Relaxed structures: amorphous Hf51Si40Zr9 oxide

A learned potential made each cell by melting and quenching, and DFT then relaxed it at 0 K.

A cell of the glass, with its volume free (Hf17O66Si13Zr3), relaxed in r2SCAN+rVV10:
99
Lattice="10.6028 0 0 0 10.6028 0 0 0 10.6028" pbc="T T T"
O 10.054 6.186 0.107
O 5.184 2.367 0.191
O 1.92 6.035 0.544
Si 0.122 10.374 0.511
O 9.212 9.814 0.552
O 2.954 1.421 0.785
O 4.306 4.879 0.765
Si 3.487 6.281 0.875
O 10.519 1.358 0.969
O 7.814 2.477 1.044
O 4.174 9.603 1.019
Hf 6.164 3.872 1.143
O 1.678 3.487 1.16
O 7.749 5.403 1.232
O 7.043 7.879 1.239
Hf 0.155 4.734 1.307
O 1.329 9.793 1.37
O 6.654 10.515 1.595
Hf 4.731 0.965 1.688
Si 7.661 6.743 2.206
Hf 1.543 1.683 2.273
O 3.603 7.087 2.3
O 4.573 2.877 2.531
Si 8.417 2.623 2.593
Hf 2.943 9.128 2.623
O 9.841 3.403 2.675
O 9.067 7.244 2.806
O 3.189 0.465 3.048
O 0.645 5.627 3.068
Si 7.165 0.061 3.154
O 8.404 1.116 3.219
O 7.101 3.427 3.198
O 6.602 6.363 3.36
O 0.573 0.844 3.755
O 5.79 0.752 3.786
O 2.139 3.101 3.801
O 3.879 4.965 3.809
Si 3.785 3.362 3.89
O 1.472 8.707 3.866
O 4.625 8.781 3.91
Hf 4.795 6.688 4.013
Hf 10.552 7.373 4.092
O 7.406 9.492 4.247
Hf 0.937 4.557 4.772
O 4.465 2.608 5.136
Hf 6.518 2.993 5.238
O 9.703 5.681 5.347
O 1.43 6.535 5.328
O 10.046 8.885 5.286
Zr 1.084 10.401 5.283
Hf 5.223 10.062 5.418
O 8.493 2.96 5.545
O 6.011 4.745 5.823
O 4.035 6.957 5.814
O 3.292 10.016 5.826
O 9.798 0.71 6.03
O 2.563 4.655 6.143
Hf 8.427 9.679 6.102
O 7.036 0.69 6.259
O 0.298 3.328 6.268
Si 2.687 6.326 6.359
O 1.89 1.418 6.519
Si 9.614 2.286 6.46
O 8.104 7.286 6.597
Si 9.003 5.908 6.8
O 6.427 8.935 6.804
O 1.13 9.657 7.317
O 6.355 2.702 7.429
O 4.959 0.469 7.531
Hf 2.13 3.205 7.527
O 7.972 4.974 7.676
Si 6.85 7.611 7.698
Hf 2.952 0.135 7.762
Si 6.437 1.129 7.783
Hf 5.756 4.623 7.881
O 5.647 6.608 7.904
O 2.363 6.73 7.852
O 10.065 6.043 8.037
O 9.103 9.485 8
O 9.393 2.278 8.061
O 3.966 3.954 8.436
Si 0.042 9.475 8.489
O 2.741 1.809 8.885
O 7.322 0.808 9.13
O 1.492 4.223 9.132
O 7.688 7.513 9.156
O 3.039 9.444 9.245
Hf 1.043 6.386 9.275
O 0.201 0.209 9.488
O 0.448 8.28 9.461
O 5.661 9.241 9.535
Hf 8.451 5.471 9.695
O 6.64 4.458 9.804
Zr 9.084 1.872 9.949
Si 4.221 8.886 10.137
Hf 3.193 3.16 10.347
O 9.516 3.788 10.31
O 4.053 7.288 10.358
Zr 7.408 9.209 10.489

A cell of the glass, with its volume free (Hf17O66Si13Zr3), relaxed in r2SCAN+rVV10:
99
Lattice="10.9368 0 0 0 10.9368 0 0 0 10.9368" pbc="T T T"
O 6.19 3.094 0.117
O 1.216 7.632 0.174
O 9.282 1.944 0.318
Hf 6.143 5.074 0.377
Si 4.101 8.772 0.496
O 2.158 5.253 0.601
Hf 9.912 3.797 0.77
O 2.974 9.897 0.783
Zr 0.97 9.762 0.931
O 8.209 5.044 1.018
Si 3.058 3.975 1.132
O 3.608 7.322 1.145
O 5.496 9.275 1.127
O 7.39 0.96 1.749
O 4.467 4.674 1.676
O 6.218 6.565 1.742
Hf 8.225 7.018 1.685
O 9.844 9.836 1.705
Hf 5.503 0.222 1.789
O 0.757 0.668 1.932
Hf 1.084 6.632 2.038
Hf 9.4 0.788 2.182
O 3.957 1.276 2.241
O 2.261 3.264 2.3
O 0.088 4.693 2.407
O 10.022 7.016 2.535
O 9.521 2.827 2.706
O 0.979 8.652 2.675
Hf 4.34 6.453 2.882
Hf 2.219 1.482 3.12
O 7.953 8.508 3.076
O 2.456 6.135 3.33
O 4.119 8.448 3.421
Si 10.601 3.664 3.625
Hf 9.96 8.925 3.568
O 5.818 10.84 3.779
O 9.734 0.078 4.091
O 0.518 2.452 4.335
Zr 6.343 8.942 4.315
O 2.903 10.726 4.307
O 5.856 6.894 4.382
O 4.724 4.771 4.587
Si 3.355 9.189 4.641
O 3.284 2.328 4.772
O 9.941 4.471 4.879
O 7.401 4.842 4.959
O 10.589 7.995 5.207
Si 6.018 5.583 5.297
Hf 4.609 0.65 5.446
O 2.233 8.359 5.377
Si 4.031 3.557 5.485
O 4.649 9.442 5.635
O 7.654 8.95 5.697
Si 8.643 4.228 5.817
Hf 10.274 1.418 5.964
O 8.37 2.618 5.997
O 5.327 2.708 5.982
Si 0.952 7.687 6.081
O 1.347 6.115 6.266
O 6.39 0.405 6.409
O 3.172 4.308 6.619
O 0.972 0.441 6.732
O 5.818 5.798 6.856
O 9.428 10.868 6.976
O 3.599 0.536 7.126
O 8.654 4.974 7.266
Si 2.476 5.594 7.29
Zr 6.709 2.146 7.436
O 10.554 2.719 7.426
Hf 7.518 9.876 7.443
O 0.763 8.287 7.57
Si 2.202 0.786 7.853
O 3.462 6.721 7.918
Hf 10.913 9.957 8.148
O 6.351 8.526 8.28
O 2.109 2.284 8.419
Hf 5.473 6.845 8.523
O 7.352 0.651 8.634
O 9.013 9.017 8.616
O 5.161 2.566 8.698
O 1.739 5.216 8.724
Si 8.359 4.644 8.848
Hf 0.658 3.492 8.927
O 7.857 3.09 8.955
O 1.675 10.694 8.998
O 7.132 5.615 9.411
O 9.754 4.645 9.699
O 4.065 8.247 9.875
O 4.662 5.722 10.094
Hf 2.732 6.647 10.121
Si 9.011 9.221 10.248
O 10.581 9.782 10.229
Si 4.883 2.375 10.26
Hf 7.522 1.357 10.501
O 5.359 0.872 10.713
O 8.029 10.374 10.723
O 3.521 3.013 10.829
O 0.611 3.171 10.835
O 8.691 7.807 10.932

A cell of the glass, with its volume free (Hf17O68Si14Zr3), relaxed in r2SCAN+rVV10:
102
Lattice="10.9257 0 0 0 10.9257 0 0 0 10.9257" pbc="T T T"
O 0.083 1.611 0.004
Hf 3.765 2.603 0.007
O 8.627 2.758 0.027
O 3.696 0.445 0.092
O 6.031 7.337 0.092
O 5.668 4.332 0.437
O 10.401 8.401 0.57
Si 4.765 10.447 0.922
Hf 9.539 4.711 1.011
Si 8.948 8.955 1
Hf 0.881 7.119 1.089
O 2.123 2.553 1.173
Si 0.614 2.124 1.447
O 4.036 9.14 1.48
O 4.157 5.966 1.65
O 9.066 10.4 1.698
O 10.603 3.367 1.922
O 8.087 7.952 1.908
O 5.542 0.43 2.017
O 4.487 2.81 2.052
O 7.726 5.219 2.126
O 10.313 6.121 2.343
O 0.262 0.93 2.501
Zr 5.486 4.643 2.503
O 1.879 7.53 2.671
Si 7.604 6.722 2.792
Zr 3.842 7.702 2.817
Si 5.321 1.726 2.944
Si 9.93 0.02 2.98
O 6.654 2.674 3.186
O 6.031 6.806 3.254
O 10.662 9.585 3.602
O 2.491 10.088 3.861
O 8.935 0.791 4.014
O 5.016 8.989 4.016
O 4.618 1.211 4.291
O 4.539 4.641 4.263
O 8.28 6.817 4.257
Hf 10.133 5.812 4.355
Si 1.052 9.785 4.558
Hf 8.007 2.698 4.743
O 1.047 5.542 4.828
O 9.712 3.954 4.883
O 3.438 6.986 4.916
O 7.69 9.455 4.987
Hf 4.035 10.446 5.043
Hf 6.426 8.005 5.156
O 0.55 0.231 5.343
O 7.155 4.244 5.547
Si 4.231 5.649 5.471
O 1.393 8.649 5.638
O 6.854 1.458 5.827
Hf 8.376 0.014 6.058
O 5.602 6.267 6.137
O 10.339 7.067 6.062
Hf 1.662 6.763 6.198
O 9.322 1.831 6.358
O 5.258 9.309 6.429
O 2.878 0.256 6.58
Si 1.355 0.797 6.617
O 3.142 5.207 6.595
O 1.311 2.43 6.737
O 7.785 7.344 6.819
Hf 10.367 3.41 6.891
Si 9.306 7.872 7.039
O 9.549 9.505 7.065
O 4.416 2.953 7.199
Hf 7.148 5.285 7.208
O 9.211 5.092 7.446
Hf 5.888 1.829 7.748
O 7.098 10.785 7.673
O 0.873 4.737 7.797
Si 5.752 9.864 7.881
O 0.754 0.124 7.981
Hf 2.741 3.66 7.992
O 7.305 3.266 8.052
O 1.312 7.17 8.286
O 4.764 0.126 8.378
O 9.763 7.655 8.622
O 3.176 9.038 8.65
O 3.909 6.65 8.733
O 6.192 8.586 8.745
O 10.148 2.955 8.845
O 6.174 5.348 9.017
Hf 10.441 5.737 8.974
Si 2.664 7.589 9.111
Hf 10.39 9.808 9.092
O 2.676 1.999 9.203
Zr 2.617 10.856 9.207
O 9.283 0.46 9.472
O 5.626 2.281 9.792
O 3.394 4.302 9.858
Si 9.727 1.924 10.02
Hf 7.05 3.749 9.988
O 8.736 5.203 10.139
O 1.105 9.871 10.115
Si 6.588 8.649 10.306
Hf 4.67 5.947 10.418
O 8.206 8.96 10.469
O 2.447 7.27 10.711
O 0.232 5.5 10.88
O 5.948 10.015 10.854

A cell of the glass, with its volume free (Hf17O66Si13Zr3), relaxed in r2SCAN+rVV10:
99
Lattice="10.8015 0 0 0 10.8015 0 0 0 10.8015" pbc="T T T"
O 7.363 8.156 0.39
O 4.949 3.988 0.547
Si 1.817 8.446 0.517
O 1.015 3.526 0.581
O 4.488 6.691 0.819
O 3.181 1.951 0.981
O 8.463 3.438 1.208
O 0.667 7.508 1.196
O 6.81 5.715 1.322
O 0.573 1.142 1.412
Si 5.173 5.335 1.405
Zr 0.496 5.447 1.427
Si 1.704 2.359 1.472
O 3.001 8.832 1.535
Si 7.336 7.308 1.72
Hf 5.055 1.763 1.8
O 2.406 5.317 1.836
O 10.275 9.87 2.119
O 8.845 6.999 2.224
O 5.227 10.711 2.304
O 6.204 7.897 2.673
Si 10.659 0.484 2.791
O 10.13 4.443 2.833
O 6.482 2.688 2.907
O 4.779 5.062 2.947
Hf 4.504 8.92 2.869
O 1.686 2.827 3
Hf 8.493 3.131 3.09
Hf 10.309 8.12 3.144
O 9.42 1.385 3.238
O 0.664 6.28 3.438
Hf 2.72 5.654 3.749
O 4.24 2.022 3.86
O 0.972 0.426 4.037
O 3.763 7.311 4.068
O 7.437 4.621 4.236
O 1.155 8.622 4.173
Si 10.601 5.019 4.34
O 3.349 10.136 4.277
O 9.136 9.111 4.393
Hf 5.466 3.789 4.485
Si 1.79 9.95 4.738
Hf 2.243 2.652 4.873
O 3.519 4.176 4.948
O 9.551 6.148 4.936
O 5.579 9.204 4.863
O 9.782 3.626 5.019
O 1.245 4.599 4.998
O 7.181 7.13 5.085
Hf 4.856 0.426 5.311
Si 7.997 5.74 5.316
Hf 7.643 9.047 5.539
O 7.077 0.197 5.739
O 6.112 2.367 5.807
Hf 4.989 7.384 5.793
O 5.392 5.434 5.907
O 3.156 1.372 6.154
O 0.74 2.111 6.36
O 1.731 9.94 6.377
Si 10.089 2.902 6.452
Si 7.272 1.551 6.625
O 8.833 1.895 6.577
O 7.888 5.143 6.795
O 3.294 7.424 6.832
O 4.876 10.488 7.128
O 8.572 8.872 7.321
O 6.141 7.58 7.463
O 10.208 3.869 7.715
Hf 1.912 0.855 7.772
Hf 6.218 5.411 7.876
O 0.19 7.841 7.872
Hf 2.074 8.433 7.871
O 5.285 3.683 8.112
O 6.814 1.459 8.154
Si 9.954 9.035 8.171
O 10.777 10.462 8.184
O 2.803 10.062 8.72
O 3.545 1.618 8.883
O 2.26 4.181 8.907
Hf 4.795 10.693 9.036
O 4.486 5.85 9.19
Zr 7.208 8.384 9.238
O 0.705 1.698 9.337
Hf 0.472 3.712 9.361
O 7.338 6.182 9.395
O 6.69 10.216 9.366
O 7.592 3.414 9.514
Hf 4.034 3.511 9.508
Si 7.265 1.8 9.703
O 4.896 8.524 9.675
O 9.326 9.112 9.674
O 2.511 7.557 10.01
Si 4.155 7.146 10.081
O 8.638 1.127 10.243
Zr 10.382 0.121 10.28
O 10.167 5.178 10.417
O 5.846 1.581 10.57
O 1.109 9.689 10.63
Hf 8.189 4.845 10.666

A cell of the glass, with its volume free (Hf17O68Si14Zr3), relaxed in r2SCAN+rVV10:
102
Lattice="10.8355 0 0 0 10.8355 0 0 0 10.8355" pbc="T T T"
Hf 2.193 0.282 0.125
O 0.616 1.351 0.249
O 5.261 3.072 0.18
Hf 9.279 5.629 0.191
O 4.729 10.788 0.198
O 9.527 9.529 0.425
O 8.226 3.981 0.531
O 6.953 9.015 0.531
O 2.814 3.444 0.697
Hf 1.672 5.134 0.663
O 3.004 6.648 0.732
Si 6.661 7.406 0.723
O 10.713 4.191 0.833
Hf 9.902 2.356 0.945
O 8.046 6.75 1.199
Hf 6.443 0.066 1.268
O 8.035 1.539 1.304
O 1.17 9.487 1.313
O 10.78 6.783 1.369
O 3.584 9.047 1.659
O 5.474 7.266 1.789
Si 3.88 7.468 1.817
O 2.956 0.802 1.94
Hf 4.102 2.769 2.111
O 5.843 1.832 2.383
Si 3.352 10.248 2.726
O 4.278 4.624 2.754
O 1.637 5.174 2.806
O 10.822 0.387 2.953
O 7.481 10.504 2.977
O 9.698 2.595 3.111
O 4.865 10.509 3.229
O 3.448 7.02 3.326
Hf 0.515 9.332 3.3
Hf 7.638 1.877 3.382
O 9.497 8.223 3.428
Si 3.114 5.419 3.518
Hf 10.483 6.252 3.456
O 8.632 5.529 3.726
O 2.365 9.845 3.913
O 3.263 2.546 3.962
Si 10.314 1.398 4.086
O 1.023 7.525 4.25
Hf 8.402 9.554 4.497
O 8.904 0.829 4.723
O 7.441 3.334 4.778
Si 5.297 10.77 4.778
O 6.403 1.102 4.863
Si 7.697 4.944 4.915
O 0.111 5.148 5.137
O 6.243 5.597 5.147
O 5.998 9.35 5.115
O 0.536 1.721 5.236
O 3.116 5.321 5.156
O 10.388 9.755 5.204
Si 3.651 2.289 5.477
O 4.065 0.669 5.588
Hf 2.184 7.132 5.896
O 4.9 3.218 6.017
O 8.528 5.134 6.319
O 4.16 7.438 6.362
O 8.135 8.823 6.416
Hf 4.789 5.433 6.503
Si 10.09 5.478 6.472
O 2.507 2.538 6.629
O 10.359 7.082 6.596
Si 1.157 1.649 6.727
Hf 6.488 2.023 6.709
Zr 5.945 8.607 7.036
O 1.551 8.638 7.109
Zr 10.12 8.972 7.062
O 6.165 0.117 7.206
O 1.57 0.191 7.275
O 8.261 2.282 7.46
O 2.027 6.056 7.521
O 6.305 6.598 7.624
O 0.069 2.148 7.788
O 10.62 4.785 7.847
O 3.903 9.682 8.026
Si 2.286 9.77 8.01
O 9.353 0.01 8.27
Si 9.466 1.646 8.31
O 4.324 4.654 8.261
O 5.521 2.143 8.595
Si 1.082 5.38 8.605
O 6.893 4.324 8.912
O 6.494 9.126 8.865
Si 6.957 5.936 8.983
O 9.869 8.501 9.033
Hf 5.158 0.164 9.075
O 8.52 6.249 9.305
O 3.192 1.236 9.435
Zr 3.798 3.256 9.534
O 1.898 4.297 9.487
O 1.692 9.594 9.561
Hf 8.297 9.69 9.722
O 9.201 2.196 9.814
O 0.56 6.312 9.894
O 7.054 0.568 10.083
Hf 7.093 2.807 10.171
O 6.134 6.623 10.224
Hf 0.214 8.401 10.762
